Relaxed structures from a DFT study of one Ni atom on free-standing monolayer h-BN with a Stone-Wales defect

They can include metastable forms and reference structures, such as a clean host or a free molecule. Learned potentials proposed many of the starting structures, and made any amorphous part.

A slab (B36N36Ni, net moment 2 μB), relaxed in r2SCAN+rVV10:
73
Lattice="14.9964 0 0 -7.4982 12.9873 0 0 0 14" pbc="T T F"
N 6.78 10.259 5.972
B 5.538 11.006 5.987
N 5.651 12.445 6.01
B 7.943 11.108 6.12
B 7.109 12.572 6.128
B 6.83 8.871 6.205
N 4.292 10.35 6.152
B 11.976 0.273 6.314
B 3.093 11.137 6.316
N 5.579 8.19 6.353
N 8.114 8.226 6.363
B 4.329 8.93 6.356
B 9.329 9.012 6.418
N -5.727 10.483 6.361
N 3.166 12.586 6.356
B 9.411 0.326 6.532
B 8.144 6.796 6.547
N 1.834 10.449 6.49
N 12.023 1.723 6.588
N 9.449 1.766 6.635
N 9.405 6.087 6.638
B 5.624 6.794 6.639
N -4.407 8.299 6.583
N 3.09 8.268 6.623
B 1.843 9.013 6.639
N -3.222 10.517 6.635
B 0.587 11.183 6.579
B -4.502 11.259 6.584
N 0.622 12.624 6.594
B 6.86 0.358 6.731
B 8.184 2.489 6.749
B 10.734 2.459 6.652
N 10.701 3.912 6.729
B 9.434 4.639 6.708
N 6.893 6.086 6.665
B 10.633 6.84 6.664
B -0.668 9.045 6.748
B -3.181 9.057 6.653
N -0.682 10.487 6.659
B -1.947 11.216 6.679
N 0.247 0.652 6.77
N 6.908 1.795 6.829
N 8.177 3.93 6.765
B 6.918 4.656 6.821
B 11.936 4.655 6.833
N -3.107 6.117 6.803
N -1.921 8.33 6.771
N 0.591 8.322 6.816
N -4.52 12.722 6.794
N -1.933 12.658 6.751
B 4.3 0.401 6.902
B 13.266 2.461 6.851
N 4.385 6.129 6.909
B -1.887 6.882 6.876
B 3.13 6.863 6.902
N -0.365 1.914 7.046
B 5.664 2.522 7.008
N -1.795 3.931 6.987
N 5.667 3.965 7.02
B 0.617 6.896 7.028
B 1.762 0.587 7.137
N 4.399 1.831 7.143
B 4.423 4.713 7.123
N -0.635 6.177 7.066
B -0.601 4.739 7.196
N 1.887 6.198 7.157
B 3.21 2.608 7.416
B 0.749 2.707 7.45
N 3.186 4.048 7.402
B 1.929 4.788 7.395
N 0.666 4.112 7.5
N 1.966 1.95 7.575
Ni -7.062 12.241 8.028

A slab (B36N36Ni, net moment 2 μB), relaxed in r2SCAN+rVV10:
73
Lattice="14.9964 0 0 -7.4982 12.9873 0 0 0 14" pbc="T T F"
N 6.761 10.26 5.968
N 4.251 10.352 6.04
B 5.505 11.002 6.018
B 6.813 8.85 6.127
N 5.553 8.18 6.207
B 4.297 8.924 6.227
N 8.098 8.225 6.317
B 3.066 11.143 6.312
B 7.922 11.088 6.26
N 5.658 12.42 6.289
B 9.312 9.017 6.446
N -5.751 10.484 6.442
B 7.131 12.543 6.43
B 11.958 0.276 6.496
B 5.605 6.793 6.549
B 8.132 6.795 6.513
N 3.063 8.271 6.526
N 1.806 10.461 6.478
N 3.154 12.589 6.452
B 9.394 0.332 6.631
N 6.877 6.089 6.608
N 9.392 6.091 6.647
N -4.428 8.306 6.628
B 1.817 9.022 6.597
B 0.562 11.196 6.624
N 12.016 1.722 6.727
N 9.44 1.769 6.742
B 9.425 4.645 6.748
B 10.618 6.846 6.701
B -3.209 9.074 6.726
N -3.256 10.537 6.734
N -0.71 10.504 6.714
B -4.544 11.275 6.694
N 0.602 12.635 6.675
B 6.838 0.37 6.825
N 0.301 0.677 6.839
B 8.174 2.497 6.829
B 10.726 2.464 6.76
N 8.167 3.938 6.804
N 10.692 3.917 6.802
B 6.906 4.665 6.823
N -1.946 8.348 6.828
N 0.569 8.338 6.814
B -0.693 9.062 6.786
B -1.978 11.232 6.769
N 6.897 1.806 6.914
B 11.928 4.662 6.905
N -3.122 6.125 6.859
N 4.37 6.143 6.855
B -1.907 6.899 6.93
B 3.112 6.876 6.852
N -4.569 12.745 6.914
N -1.961 12.674 6.855
B 4.271 0.419 7.01
B 13.276 2.463 6.953
N 5.657 3.983 7.044
B 0.6 6.916 7.044
B 1.759 0.686 7.105
N -0.35 1.926 7.114
B 5.656 2.539 7.073
N -1.801 3.94 7.067
B 4.416 4.74 7.135
N -0.652 6.199 7.112
N 4.39 1.854 7.216
N 1.875 6.224 7.162
B -0.613 4.763 7.259
B 1.921 4.822 7.438
B 0.742 2.748 7.498
B 3.216 2.656 7.467
N 3.186 4.091 7.457
N 1.97 2.01 7.58
N 0.658 4.151 7.562
Ni 6.526 11.181 8.032

A slab (B36N36Ni, net moment 2 μB), relaxed in r2SCAN+rVV10:
73
Lattice="14.9964 0 0 -7.4982 12.9873 0 0 0 14" pbc="T T F"
N 6.778 10.245 6.069
B 5.518 11.013 6.169
B 6.83 8.847 6.335
N 4.269 10.344 6.268
B 7.954 11.093 6.288
N 5.661 12.454 6.258
N 5.569 8.182 6.473
N 8.117 8.211 6.475
B 4.314 8.923 6.474
N -5.721 10.469 6.51
B 3.077 11.134 6.482
B 7.126 12.536 6.48
B 11.972 0.272 6.554
B 9.333 9.002 6.557
N 3.16 12.581 6.564
B 8.145 6.785 6.689
N -4.409 8.288 6.75
N 1.819 10.447 6.663
B 9.403 0.32 6.752
N 12.019 1.713 6.845
N 6.89 6.081 6.818
N 9.404 6.077 6.804
B 5.62 6.789 6.783
B 10.633 6.83 6.839
N 3.079 8.264 6.762
B 1.832 9.01 6.801
B 0.574 11.181 6.782
B -4.525 11.253 6.804
N 0.61 12.621 6.812
N 9.445 1.758 6.865
B 10.733 2.45 6.889
N 10.7 3.903 6.947
B 9.434 4.631 6.902
B -0.679 9.044 6.948
B -3.19 9.055 6.854
N -3.238 10.516 6.865
N -0.696 10.486 6.873
B -1.963 11.213 6.911
B 6.846 0.355 6.958
N 6.903 1.791 7.048
B 8.181 2.483 6.966
N 8.175 3.925 6.962
B 11.938 4.643 7.045
B 6.916 4.653 7
N -3.109 6.107 6.997
N -1.93 8.327 6.973
N 0.582 8.321 6.997
N -1.952 12.656 6.99
B 4.277 0.397 7.145
N 0.281 0.612 7.072
B 13.276 2.438 7.104
N 4.383 6.132 7.068
B -1.893 6.878 7.072
B 3.125 6.863 7.06
N -4.562 12.719 7.058
B 5.662 2.521 7.213
N -1.793 3.918 7.209
N 5.665 3.966 7.207
B 0.61 6.896 7.21
B 1.755 0.644 7.275
N 4.396 1.833 7.347
N -0.361 1.881 7.317
B 4.424 4.72 7.303
N -0.64 6.176 7.259
N 1.884 6.201 7.33
B -0.605 4.738 7.397
B 3.217 2.628 7.594
B 0.742 2.713 7.648
N 3.189 4.062 7.59
B 1.926 4.794 7.575
N 1.973 1.978 7.719
N 0.665 4.118 7.687
Ni 6.752 10.907 7.931

A slab (B36N36Ni, net moment 2 μB), relaxed in r2SCAN+rVV10:
73
Lattice="14.9964 0 0 -7.4982 12.9873 0 0 0 14" pbc="T T F"
N 6.775 10.266 5.611
B 5.532 11.019 5.728
B 6.818 8.863 5.788
N 4.278 10.361 5.806
N 5.561 8.184 5.904
B 4.31 8.93 5.939
B 7.912 11.074 5.939
N 5.658 12.44 5.942
N 8.097 8.213 5.978
B 3.08 11.141 6.037
B 9.305 8.998 6.123
N -5.77 10.464 6.145
B 11.967 0.269 6.197
B 5.606 6.789 6.208
B 8.128 6.785 6.176
N 3.069 8.267 6.2
N 1.815 10.453 6.18
B 7.096 12.542 6.186
N 3.156 12.584 6.164
B 9.397 0.322 6.339
N 6.874 6.078 6.265
N 9.387 6.079 6.325
N -4.43 8.291 6.314
B 1.823 9.014 6.273
B 0.568 11.184 6.322
N 9.434 1.76 6.449
B 9.419 4.635 6.436
B 10.614 6.833 6.383
B -3.205 9.051 6.417
N -0.705 10.489 6.404
N 0.605 12.622 6.384
B 6.844 0.356 6.533
N 12.005 1.714 6.471
B 8.169 2.487 6.521
B 10.72 2.453 6.48
N 8.16 3.927 6.483
N 10.684 3.908 6.514
B 6.9 4.655 6.48
N -3.127 6.113 6.545
N 4.366 6.13 6.487
B 3.111 6.864 6.484
N -1.942 8.329 6.498
N 0.572 8.324 6.466
B -0.69 9.046 6.455
N -3.248 10.509 6.456
B -4.554 11.222 6.486
B -1.973 11.211 6.478
N 6.892 1.794 6.61
B 11.92 4.651 6.61
B -1.908 6.882 6.596
N -4.561 12.73 6.644
N -1.952 12.656 6.576
B 13.255 2.45 6.728
N 5.649 3.971 6.691
B 0.599 6.9 6.676
B 4.297 0.41 6.763
N 0.229 0.613 6.775
B 5.65 2.53 6.753
N -1.813 3.931 6.789
B 4.406 4.725 6.757
N -0.652 6.183 6.761
N 1.872 6.205 6.771
N 4.386 1.845 6.922
B -0.618 4.75 6.934
N -0.391 1.899 6.97
B 1.703 0.625 7.054
N 3.174 4.073 7.069
B 1.914 4.806 7.054
B 3.197 2.64 7.154
N 0.654 4.14 7.218
B 0.726 2.735 7.254
N 1.955 2.005 7.362
Ni -4.888 12.298 8.389

A slab (B36N36Ni, net moment 2 μB), relaxed in r2SCAN+rVV10:
73
Lattice="14.9964 0 0 -7.4982 12.9873 0 0 0 14" pbc="T T F"
Ni -6.877 12.147 5.448
B 7.023 12.756 6.811
B 8.057 10.947 6.876
N 5.604 12.477 7.033
N 6.815 10.305 7.231
B 5.565 11.048 7.234
B 11.945 0.29 7.402
N -5.673 10.43 7.396
N 3.153 12.595 7.533
B 6.86 8.929 7.614
B 9.365 8.99 7.633
N 4.339 10.391 7.555
B -4.48 11.237 7.61
B 3.111 11.152 7.611
B 9.4 0.336 7.675
N 0.271 0.595 7.672
N 12.006 1.734 7.655
N 9.439 1.777 7.743
N 8.131 8.244 7.695
N -3.201 10.507 7.75
N 0.618 12.627 7.741
B 6.853 0.362 7.826
B 10.726 2.468 7.76
N -4.377 8.283 7.794
B -3.155 9.047 7.82
B 4.366 8.98 7.816
N -0.667 10.484 7.845
N 1.854 10.459 7.782
B -1.933 11.21 7.801
B 0.599 11.187 7.786
N -4.54 12.711 7.759
N -1.937 12.655 7.819
B 4.289 0.395 7.91
B 1.75 0.624 7.914
N 6.904 1.8 7.913
B 13.268 2.435 7.922
B 8.179 2.498 7.871
N 8.177 3.939 7.946
N 10.701 3.915 7.878
B 9.437 4.645 7.906
N 9.415 6.092 7.89
B 8.157 6.813 7.869
B 10.652 6.83 7.884
N -1.898 8.322 7.949
N 5.62 8.254 7.858
B 11.946 4.643 7.978
N -3.089 6.104 7.978
N 6.908 6.107 8.009
B 5.652 6.834 8.046
B -1.87 6.872 8.048
N 3.12 8.301 8.027
B -0.648 9.043 7.955
B 1.865 9.027 7.963
N -0.379 1.846 8.098
N 4.395 1.827 8.137
B 5.662 2.525 8.085
N -1.787 3.91 8.089
B 6.924 4.667 8.054
N 0.609 8.324 8.07
N 5.669 3.967 8.183
N -0.62 6.163 8.224
N 4.406 6.15 8.237
B 0.63 6.89 8.239
B 3.148 6.88 8.228
B -0.595 4.718 8.302
B 4.431 4.717 8.319
N 1.962 1.934 8.436
B 3.207 2.599 8.394
B 0.732 2.666 8.436
N 1.897 6.19 8.373
N 3.186 4.032 8.494
B 1.927 4.764 8.509
N 0.668 4.073 8.552

A slab (B36N36Ni, net moment 2 μB), relaxed in r2SCAN+rVV10:
73
Lattice="14.9964 0 0 -7.4982 12.9873 0 0 0 14" pbc="T T F"
N 6.787 10.25 5.723
B 5.546 11.004 5.831
B 6.83 8.858 5.957
N 4.29 10.353 5.952
B 7.93 11.071 5.99
N 5.679 12.43 5.99
N 5.574 8.186 6.11
N 8.111 8.22 6.15
B 4.323 8.928 6.13
N -5.75 10.48 6.234
B 3.086 11.134 6.155
B 7.124 12.547 6.175
N 3.158 12.579 6.241
B 11.983 0.241 6.275
B 9.321 9.008 6.256
N 1.822 10.452 6.314
B 9.399 0.325 6.407
B 5.622 6.796 6.429
B 8.142 6.794 6.359
N -4.416 8.301 6.445
N 3.083 8.272 6.413
B 0.574 11.186 6.428
N 12.024 1.722 6.456
N 9.432 1.762 6.528
N 6.89 6.087 6.471
N 9.401 6.09 6.487
B 10.629 6.842 6.529
B 1.834 9.016 6.453
B -3.196 9.066 6.537
N -3.247 10.528 6.536
N -0.699 10.495 6.522
B -4.537 11.264 6.494
N 0.607 12.626 6.454
B 6.844 0.361 6.604
B 8.174 2.491 6.624
B 10.713 2.466 6.618
N 8.173 3.933 6.63
N 10.696 3.923 6.64
B 9.432 4.644 6.583
N -1.933 8.341 6.649
B -0.68 9.053 6.609
B -1.968 11.221 6.567
N -1.954 12.663 6.643
N 0.293 0.629 6.711
N 6.899 1.797 6.697
B 6.916 4.66 6.658
B 11.938 4.66 6.743
N -3.111 6.123 6.688
N 4.384 6.141 6.723
B 3.127 6.872 6.717
N 0.583 8.331 6.655
N -4.56 12.729 6.726
B 4.28 0.406 6.806
B -1.894 6.892 6.759
B 1.765 0.657 6.935
B 5.662 2.53 6.868
B 13.285 2.45 6.869
N -1.792 3.944 6.918
N 5.665 3.973 6.863
N -0.639 6.193 6.949
B 0.613 6.908 6.883
N 4.399 1.841 7.008
N -0.332 1.899 6.966
B 4.426 4.731 6.964
N 1.887 6.214 7.001
B -0.603 4.755 7.097
B 3.225 2.639 7.265
B 0.757 2.727 7.322
N 3.194 4.074 7.264
B 1.93 4.807 7.257
N 1.984 1.986 7.39
N 0.671 4.133 7.384
Ni 11.976 1.519 8.277

A slab (B36N36Ni, net moment 2 μB), relaxed in r2SCAN+rVV10:
73
Lattice="14.9964 0 0 -7.4982 12.9873 0 0 0 14" pbc="T T F"
B 1.88 0.36 6.097
B 4.375 0.361 6.064
B 6.871 0.361 6.07
B 9.366 0.36 6.107
N -0.622 1.815 6.129
N 1.876 1.805 6.094
N 4.374 1.804 6.065
N 6.872 1.804 6.07
N 9.37 1.805 6.104
N 11.868 1.815 6.132
B 0.627 2.53 6.099
B 3.124 2.526 6.073
B 5.623 2.525 6.063
B 8.121 2.526 6.08
B 10.619 2.531 6.105
B 13.121 2.531 6.112
N -1.876 3.973 6.079
N 0.625 3.972 6.075
N 3.124 3.969 6.065
N 5.623 3.968 6.062
N 8.121 3.969 6.07
N 10.62 3.972 6.08
B -0.625 4.692 6.07
B 1.875 4.691 6.065
B 4.373 4.689 6.063
B 6.872 4.689 6.065
B 9.371 4.691 6.07
B 11.87 4.692 6.072
N -3.125 6.134 6.058
N -0.626 6.134 6.058
N 1.873 6.133 6.061
N 4.373 6.132 6.068
N 6.873 6.132 6.069
N 9.372 6.133 6.062
B -1.876 6.855 6.054
B 0.624 6.854 6.059
B 3.123 6.852 6.069
B 5.623 6.853 6.078
B 8.123 6.853 6.068
B 10.622 6.854 6.058
N -4.374 8.296 6.056
N -1.876 8.297 6.051
N 0.623 8.296 6.061
N 3.121 8.294 6.081
N 5.623 8.295 6.101
N 8.125 8.294 6.076
B -3.125 9.018 6.053
B -0.626 9.018 6.056
B 1.872 9.017 6.075
B 4.37 9.014 6.105
B 6.876 9.014 6.102
B 9.374 9.017 6.068
N -5.621 10.459 6.074
N -3.124 10.461 6.056
N -0.627 10.461 6.061
N 1.87 10.459 6.085
N 4.364 10.453 6.134
N 6.881 10.453 6.128
B -4.372 11.183 6.066
B -1.876 11.183 6.058
B 0.621 11.183 6.075
B 3.118 11.18 6.117
B 8.128 11.18 6.107
N -6.862 12.623 6.125
N -4.371 12.625 6.072
N -1.876 12.626 6.061
N 0.62 12.626 6.083
N 3.111 12.623 6.135
N 5.622 12.626 6.109
B 11.852 0.372 6.201
B 14.39 0.372 6.198
B 5.623 11.161 6.201
Ni 5.629 12.625 7.949

A slab (B36N36Ni), relaxed in r2SCAN+rVV10:
73
Lattice="14.9964 0 0 -7.4982 12.9873 0 0 0 14" pbc="T T F"
N 1.348 0.249 5.74
B -6.762 12.104 5.89
Ni 14.516 0.147 6.903
B 2.129 0.597 6.915
B 7.991 10.97 7.151
N -4.345 12.677 7.418
N -0.625 1.876 7.459
N 1.918 1.89 7.516
N -5.68 10.465 7.471
B -4.408 11.227 7.512
B 0.628 2.562 7.588
N 6.787 10.393 7.631
N 5.511 12.568 7.631
B 13.116 2.517 7.706
B 4.371 0.386 7.793
B 11.831 0.355 7.818
N 11.852 1.802 7.809
N -1.895 3.973 7.849
B 9.332 9.021 7.775
N -3.181 10.492 7.768
B 5.546 11.152 7.774
N 4.366 1.826 7.932
B 3.125 2.569 7.882
N 0.608 3.989 7.865
B -0.651 4.698 7.906
B 11.852 4.691 7.934
N -4.415 8.314 7.872
N 8.089 8.299 7.931
B -3.168 9.043 7.863
B 6.82 8.987 7.947
B -1.919 11.2 7.915
B 10.611 2.524 7.954
N 10.602 3.971 7.98
B 1.848 4.702 8.045
N -3.156 6.142 7.961
N -0.661 6.144 8.008
N 9.347 6.14 8.035
B -1.91 6.868 7.978
B 10.592 6.864 7.962
N -1.922 8.317 7.966
B -0.669 9.031 8.038
N 4.319 10.448 8.048
N -0.675 10.474 8.032
N -1.902 12.64 7.961
N 3.083 12.625 8.009
B 6.846 0.372 8.069
B 9.342 0.366 8.061
N 6.854 1.813 8.111
N 9.354 1.809 8.051
B 5.608 2.538 8.094
B 8.108 2.531 8.108
N 3.104 3.99 8.105
N 8.104 3.976 8.129
B 9.355 4.692 8.058
B 0.585 6.863 8.097
B 8.098 6.856 8.065
N 0.578 8.307 8.122
N 1.826 10.466 8.145
B 0.579 11.192 8.097
B 3.077 11.186 8.077
N 0.59 12.633 8.099
N 5.603 3.979 8.193
B 4.351 4.7 8.203
B 6.854 4.696 8.183
N 1.837 6.142 8.154
N 6.85 6.141 8.185
B 3.086 6.858 8.225
B 5.593 6.853 8.223
N 3.079 8.3 8.222
N 5.584 8.292 8.168
B 1.829 9.025 8.169
B 4.328 9.013 8.157
N 4.343 6.14 8.26

A slab (B36N36Ni), relaxed in r2SCAN+rVV10:
73
Lattice="14.9964 0 0 -7.4982 12.9873 0 0 0 14" pbc="T T F"
Ni -0.386 0.913 5.476
N -6.947 12.929 6.58
N -0.618 2.168 6.665
B 1.855 0.471 7.05
N 1.894 1.917 7.131
B 0.644 2.692 7.102
B 13.146 2.604 7.261
N -4.468 12.658 7.443
B 4.325 0.374 7.538
N 4.365 1.82 7.534
N 11.96 1.774 7.482
B 3.13 2.577 7.464
N -1.868 4.013 7.632
N 0.636 4.051 7.575
B 7.243 12.501 7.646
B 9.428 0.343 7.745
B 12.019 0.316 7.683
B 6.872 0.358 7.698
N 6.886 1.799 7.697
N 9.42 1.786 7.702
B 5.627 2.52 7.687
B 8.153 2.506 7.749
B 10.686 2.495 7.65
N 3.127 3.997 7.705
B -0.626 4.745 7.694
N -1.908 12.643 7.664
N 10.649 3.949 7.755
N 5.628 3.957 7.834
B 1.88 4.731 7.767
B 11.879 4.706 7.79
N -3.196 10.505 7.839
B -4.473 11.227 7.785
B -1.921 11.205 7.776
N 0.644 12.63 7.76
N 3.208 12.615 7.811
N 8.141 3.946 7.854
B 4.375 4.685 7.882
B 6.883 4.663 7.944
B 9.393 4.665 7.885
N -3.135 6.15 7.928
N -0.64 6.173 7.889
B -1.896 6.888 7.935
B -0.654 9.048 7.948
N -0.657 10.489 7.865
B 0.614 11.193 7.865
N 5.76 12.496 7.858
N 9.377 6.108 8.032
N 1.862 6.154 7.975
B 0.61 6.883 7.969
B 10.609 6.862 8.017
N -1.91 8.335 7.96
N 0.601 8.325 8.015
B -3.17 9.057 7.962
N 1.866 10.474 7.991
B 3.134 11.179 8.01
N 4.36 6.11 8.081
N 6.873 6.096 8.13
B 3.112 6.849 8.091
N -4.407 8.314 8.062
B 1.858 9.031 8.07
N -5.698 10.492 8.12
B 5.61 6.806 8.199
B 8.125 6.817 8.169
N 3.099 8.287 8.176
B 9.338 9.028 8.187
N 4.345 10.424 8.234
N 8.115 8.256 8.316
B 4.35 8.981 8.281
B 5.6 11.102 8.255
B 7.997 11.116 8.281
N 5.59 8.232 8.354
B 6.843 8.925 8.432
N 6.817 10.345 8.524

A slab (B36N36Ni, net moment 2 μB), relaxed in r2SCAN+rVV10:
73
Lattice="14.9964 0 0 -7.4982 12.9873 0 0 0 14" pbc="T T F"
Ni -0.626 1.802 6.064
B 14.37 0.339 7.8
B 0.643 2.536 7.804
B 13.101 2.537 7.818
B 1.879 0.357 7.879
B 4.376 0.36 7.913
B 6.872 0.36 7.928
B 9.369 0.36 7.922
B 11.866 0.357 7.89
N -0.626 1.804 7.905
N 1.886 1.801 7.867
N 4.377 1.803 7.912
N 6.872 1.803 7.932
N 9.367 1.803 7.926
N 11.859 1.801 7.884
B 3.129 2.525 7.891
B 5.624 2.525 7.925
B 8.12 2.525 7.933
B 10.615 2.525 7.909
N -1.879 3.98 7.884
N 0.627 3.98 7.871
N 3.125 3.969 7.893
N 5.623 3.968 7.927
N 8.121 3.968 7.936
N 10.619 3.969 7.914
B -0.626 4.696 7.892
B 1.876 4.695 7.89
B 4.374 4.69 7.914
B 6.872 4.69 7.934
B 9.371 4.69 7.929
B 11.868 4.695 7.908
N -3.127 6.137 7.923
N -0.626 6.137 7.915
N 1.875 6.137 7.908
N 4.374 6.133 7.919
N 6.872 6.133 7.932
N 9.371 6.133 7.932
B -1.876 6.857 7.922
B 0.625 6.857 7.914
B 3.124 6.855 7.915
B 5.623 6.854 7.924
B 8.122 6.854 7.929
B 10.62 6.855 7.928
N -4.375 8.297 7.924
N -1.876 8.299 7.925
N 0.624 8.299 7.919
N 3.123 8.297 7.917
N 5.623 8.296 7.915
N 8.122 8.296 7.917
B -3.125 9.019 7.923
B -0.626 9.019 7.923
B 1.873 9.019 7.918
B 4.372 9.017 7.913
B 6.872 9.018 7.906
B 9.372 9.017 7.915
N -5.622 10.458 7.902
N -3.124 10.461 7.919
N -0.626 10.462 7.923
N 1.872 10.461 7.918
N 4.37 10.458 7.904
N 6.872 10.459 7.884
B -4.373 11.181 7.908
B -1.875 11.183 7.922
B 0.623 11.183 7.923
B 3.121 11.181 7.912
B 5.619 11.178 7.885
B 8.125 11.178 7.883
N -6.866 12.617 7.862
N -4.371 12.624 7.904
N -1.874 12.625 7.922
N 0.623 12.625 7.926
N 3.119 12.624 7.913
N 5.614 12.617 7.867

A slab (B36N36Ni, net moment 2 μB), relaxed in r2SCAN+rVV10:
73
Lattice="14.9964 0 0 -7.4982 12.9873 0 0 0 14" pbc="T T F"
Ni -7.063 12.24 5.98
N 1.964 1.949 6.43
N 0.664 4.111 6.499
B 3.209 2.608 6.583
B 0.748 2.706 6.554
N 3.184 4.047 6.59
B 1.927 4.788 6.597
B -0.602 4.738 6.803
N 1.886 6.199 6.827
B 1.761 0.588 6.871
N 4.398 1.831 6.857
B 4.422 4.713 6.862
N -0.636 6.177 6.928
N -0.366 1.915 6.961
B 5.663 2.522 6.987
N -1.796 3.931 7.015
N 5.666 3.966 6.968
B 0.616 6.897 6.959
B 4.299 0.401 7.1
N 4.385 6.13 7.067
B -1.888 6.883 7.121
B 3.13 6.865 7.074
N 0.246 0.652 7.238
N 6.907 1.796 7.168
B 8.183 2.49 7.246
B 13.265 2.461 7.153
N 8.177 3.931 7.226
B 6.917 4.657 7.165
B 11.935 4.656 7.166
N -3.107 6.117 7.195
N -1.921 8.33 7.225
N 0.59 8.323 7.168
B -0.668 9.046 7.243
N -4.52 12.723 7.211
N -1.934 12.659 7.248
B 6.859 0.36 7.266
B 10.733 2.46 7.347
N 10.7 3.913 7.268
B 9.434 4.64 7.285
N 6.893 6.088 7.315
B 5.624 6.796 7.336
B 10.632 6.841 7.332
N 3.09 8.27 7.35
B 1.843 9.015 7.34
B -3.181 9.058 7.345
N -0.683 10.488 7.333
B -1.948 11.217 7.319
N 12.021 1.724 7.414
N 9.448 1.767 7.363
N 9.404 6.087 7.353
B 8.144 6.798 7.438
N -4.407 8.3 7.415
N -3.222 10.518 7.365
B 0.587 11.184 7.41
B -4.502 11.259 7.418
N 0.622 12.625 7.4
B 9.41 0.327 7.463
N 1.834 10.45 7.493
N 5.579 8.192 7.62
N 8.113 8.227 7.624
B 4.329 8.931 7.618
B 9.329 9.013 7.578
N -5.727 10.483 7.64
N 3.165 12.587 7.637
B 11.975 0.274 7.686
B 3.092 11.137 7.669
B 6.829 8.872 7.778
N 4.292 10.35 7.828
B 7.942 11.108 7.882
B 7.108 12.572 7.88
N 6.778 10.258 8.02
B 5.536 11.006 8.004
N 5.649 12.445 7.991

A slab (B36N36Ni, net moment 2 μB), relaxed in r2SCAN+rVV10:
73
Lattice="14.9964 0 0 -7.4982 12.9873 0 0 0 14" pbc="T T F"
N 1.899 6.141 6.005
N -0.625 6.152 6.009
B 3.151 6.836 6.004
B 0.638 6.86 5.976
N 5.633 8.231 6.05
N 0.639 8.303 5.988
N 3.141 8.278 5.984
N -3.116 6.109 6.147
N 4.388 6.085 6.09
B 5.639 6.789 6.095
B -1.876 6.853 6.055
N -1.867 8.291 6.075
B -0.615 9.019 6.099
B 1.894 9.014 6.052
B 4.39 8.975 6.069
N 6.887 6.068 6.196
B 8.14 6.785 6.222
B 10.63 6.817 6.211
B 6.878 8.92 6.201
B -3.112 8.989 6.245
N 4.378 10.409 6.241
N 1.899 10.452 6.223
B -0.633 4.744 6.27
B 1.91 4.734 6.285
B 4.388 4.656 6.326
B 11.885 4.673 6.329
N 9.392 6.075 6.263
N 8.138 8.23 6.252
N -4.366 8.262 6.267
N -0.606 10.454 6.272
B 0.647 11.168 6.339
N -1.857 3.987 6.443
N 0.636 4.107 6.432
B 6.886 4.629 6.357
B 9.397 4.633 6.383
B 9.379 8.957 6.412
N 6.845 10.341 6.402
N -3.093 10.41 6.432
B 3.15 11.158 6.358
N 5.628 3.921 6.456
N 8.143 3.919 6.452
N 10.655 3.923 6.467
N 3.134 3.972 6.484
B 5.605 11.072 6.507
B -1.854 11.165 6.463
N 0.662 12.6 6.514
B 6.893 0.326 6.613
B 9.423 0.324 6.588
N 6.883 1.77 6.649
N 9.414 1.766 6.629
B 8.145 2.48 6.575
B 10.675 2.48 6.647
N 3.196 12.592 6.595
B 5.612 2.483 6.674
N -5.632 10.387 6.706
N -1.858 12.598 6.665
B 11.964 0.303 6.826
B -4.291 11.11 6.785
N 4.351 1.786 6.926
N 11.943 1.769 6.858
B 3.125 2.583 6.945
B 13.138 2.608 6.923
B 8.01 10.978 6.855
N 5.687 12.449 6.932
B 4.375 0.305 6.981
B 0.631 2.877 7.088
N -4.241 12.452 7.234
N 1.826 2.131 7.4
N -0.594 2.225 7.449
B 6.985 12.704 7.535
Ni -5.947 12.158 7.794
B 1.255 0.945 7.915
N -0.169 1.003 8.024

A slab (B36N36Ni, net moment 2 μB), relaxed in r2SCAN+rVV10:
73
Lattice="14.9964 0 0 -7.4982 12.9873 0 0 0 14" pbc="T T F"
N 0.666 4.08 5.446
N 3.184 4.04 5.511
B 1.925 4.771 5.496
N 1.96 1.94 5.555
B 3.205 2.606 5.603
B 0.73 2.672 5.556
N 1.895 6.197 5.642
B -0.598 4.725 5.697
B 4.429 4.724 5.695
N 5.667 3.973 5.828
N -0.623 6.17 5.78
N 4.403 6.156 5.789
B 0.627 6.896 5.773
B 3.146 6.886 5.797
N 4.393 1.833 5.859
N -0.382 1.852 5.893
B 5.66 2.531 5.917
N -1.79 3.917 5.908
N 0.607 8.33 5.946
B 11.944 4.649 6.022
B 6.921 4.673 5.962
N -3.091 6.111 6.026
N 6.905 6.113 6.017
B 5.649 6.84 5.985
B -1.872 6.879 5.957
N 3.117 8.306 6.005
B 4.287 0.402 6.085
B 1.748 0.631 6.077
N 6.902 1.806 6.087
B 13.266 2.441 6.072
B 8.177 2.505 6.131
N 8.175 3.945 6.063
N 10.699 3.922 6.124
B 9.435 4.652 6.102
N 9.412 6.099 6.125
B 10.65 6.836 6.126
N -1.901 8.329 6.057
B -0.651 9.049 6.055
B 1.862 9.033 6.06
B 6.851 0.368 6.175
B 10.724 2.474 6.24
B 8.154 6.819 6.154
N -4.38 8.29 6.216
N 5.617 8.259 6.179
B 4.363 8.985 6.219
B -3.158 9.054 6.186
N -0.67 10.491 6.163
N 1.851 10.465 6.238
B -1.935 11.217 6.201
B 0.597 11.193 6.224
N -4.542 12.718 6.235
N -1.939 12.661 6.18
B 9.398 0.342 6.33
N 0.269 0.6 6.319
N 12.004 1.74 6.343
N 9.437 1.783 6.258
N 8.128 8.25 6.331
N -3.204 10.514 6.252
N 0.616 12.634 6.264
B 6.857 8.935 6.416
B 9.362 8.997 6.381
B -4.483 11.244 6.391
B 3.109 11.158 6.41
N 4.336 10.397 6.474
N 3.151 12.602 6.477
B 11.943 0.297 6.603
N -5.674 10.438 6.612
N 6.813 10.312 6.793
B 5.563 11.056 6.788
N 5.603 12.487 6.976
B 8.057 10.957 7.136
B 7.023 12.768 7.188
Ni -6.875 12.169 8.554
